Relaxed structures from a DFT study of interstitial H in amorphous In-Ga-Zn oxide (In:Ga:Zn = 1:1:2)

They can include metastable forms and reference structures, such as a clean host or a free molecule. Learned potentials proposed many of the starting structures, and made any amorphous part.

A periodic cell (Ga18In18O90Zn36), relaxed in r2SCAN:
162
Lattice="12.8336 0 0 0 12.8336 0 0 0 12.8336" pbc="T T T"
O 3.008 7.223 0.031
Zn 4.859 8.033 0.07
O 2.24 12.552 0.058
Zn 5.635 12.644 0.362
Zn 11.858 1.639 0.571
O 7.563 12.773 0.653
Ga 8.329 1.682 1.112
O 3.808 2.011 1.139
O 0.541 7.039 1.172
O 10.316 7.808 1.203
O 12.462 12.679 1.178
O 1.56 9.987 1.337
Zn 3.053 11.112 1.327
Ga 2.249 1.043 1.403
O 10.14 1.403 1.407
O 0.906 2.34 1.415
O 5.616 4.665 1.396
Zn 7.847 10.781 1.449
Ga 2.188 6.262 1.479
O 9.893 10.637 1.474
Zn 8.75 6.955 1.71
O 4.822 11.542 1.67
In 11.55 6.155 1.89
O 5.15 7.813 1.903
Zn 4.18 3.544 2.223
O 9.448 5.245 2.198
In 10.758 12.39 2.286
O 2.624 4.801 2.604
Zn 10.492 9.201 2.641
O 7.836 2.189 2.792
In 6.072 6.118 2.809
Zn 0.858 3.533 2.908
Zn 1.01 8.827 2.891
O 2.499 0.073 2.968
O 2.495 7.497 3.037
O 7.582 7.547 2.988
O 7.057 10.634 3.175
O 12.246 4.841 3.292
Ga 4.181 8.214 3.38
O 12.027 8.428 3.364
Ga 5.331 11.178 3.408
Zn 0.986 11.969 3.638
O 9.222 12.475 3.676
Zn 6.523 2.926 3.934
O 12.083 12.634 3.921
O 4.621 2.833 4.033
Ga 8.966 4.937 3.956
O 4.125 9.908 4.025
Zn 3.736 0.927 4.262
O 7.043 4.897 4.272
O 9.389 9.448 4.312
In 9.123 1.58 4.422
O 4.779 6.709 4.412
O 1.063 10.214 4.412
Ga 8.413 11.003 4.371
In 2.872 5.744 4.526
Ga 8.414 7.903 4.609
O 5.292 12.566 4.605
O 0.919 3.379 4.84
O 9.638 6.52 4.756
O 9.38 3.535 5.028
Zn 11.988 9.487 4.973
Ga 12.627 4.838 5.122
O 1.01 6.255 5.221
Zn 2.691 10.075 5.435
O 7.26 1.716 5.575
Ga 11.7 12.675 5.715
O 7.114 7.893 5.866
Ga 6.51 0.081 5.982
O 10.363 1.038 6.043
O 3.12 1.468 5.983
O 7.779 11.537 6.013
O 11.137 10.944 6.124
Zn 1.305 2.11 6.226
In 4.348 3.053 6.276
O 3.559 4.993 6.306
In 6.312 5.961 6.29
O 2.823 8.272 6.33
Ga 1.1 7.55 6.501
O 12.306 8.328 6.522
O 0.411 0.377 6.58
Zn 8.044 3.346 6.633
Zn 10.086 6.099 6.576
O 11.667 4.937 6.678
O 2.851 11.485 6.754
O 6.109 3.907 7.038
O 8.273 5.349 7.026
Zn 7.061 9.28 7.247
Zn 9.394 11.336 7.218
O 5.203 9.774 7.36
Ga 4.183 8.247 7.635
Zn 11.888 9.899 7.607
O 5.658 12.734 7.61
O 8.843 9.589 7.741
Ga 4.381 11.393 7.702
Ga 1.407 12.163 7.745
Zn 10.318 1.579 7.899
O 1.339 3.323 7.857
Zn 2.655 4.774 8.01
O 5.38 6.893 7.991
Zn 12.396 3.938 8.185
O 1.101 6.706 8.151
O 8.921 2.908 8.436
O 3.929 3.037 8.431
O 0.634 10.659 8.355
O 10.059 6.718 8.518
O 10.185 12.517 8.483
In 8.893 5.013 8.985
O 11.677 2.311 9.087
In 12.046 6.991 9.134
Zn 2.343 2.284 9.19
In 5.696 3.63 9.194
O 3.304 8.553 9.249
O 1.683 0.415 9.252
O 11.511 9.004 9.325
In 9.335 8.684 9.499
O 4.015 11.654 9.521
Ga 2.156 7.206 9.594
O 3.096 5.646 9.722
In 5.778 0.049 9.794
O 6.656 1.895 9.816
O 12.3 5.06 9.937
Zn 6.155 6.871 9.868
O 7.197 8.5 9.896
O 7.035 5.035 10.022
Zn 12.816 1.066 10.094
Zn 0.085 10.193 10.155
Ga 10.485 12.141 10.225
Zn 3.548 10.025 10.535
In 8.542 2.316 10.563
O 6.956 11.438 10.59
Zn 11.384 3.488 10.734
O 9.591 4.236 10.841
O 0.791 7.338 10.834
O 12.257 12.127 10.782
Zn 2.825 0.04 10.945
O 9.654 10.612 10.856
O 2.47 2.1 11.133
O 9.511 0.606 11.178
Ga 6.714 9.709 11.207
O 4.91 3.798 11.336
O 9.732 7.59 11.265
O 1.754 10.192 11.291
O 4.765 0.408 11.636
O 12.473 2.27 11.718
In 3.664 5.471 11.688
Zn 0.301 5.616 11.756
Zn 10.189 5.886 11.805
O 5.592 6.472 11.803
O 4.967 9.535 11.756
Zn 8.334 11.98 11.81
Zn 4.2 2.207 12.079
In 6.592 4.56 12.331
O 12.18 9.626 12.29
Zn 1.32 3.029 12.376
O 7.759 2.813 12.55
In 10.103 9.306 12.494
In 1.172 8.526 12.587
O 1.9 4.847 12.654
O 7.85 9.711 12.698
In 0.407 11.413 12.657
O 11.588 5.184 12.821
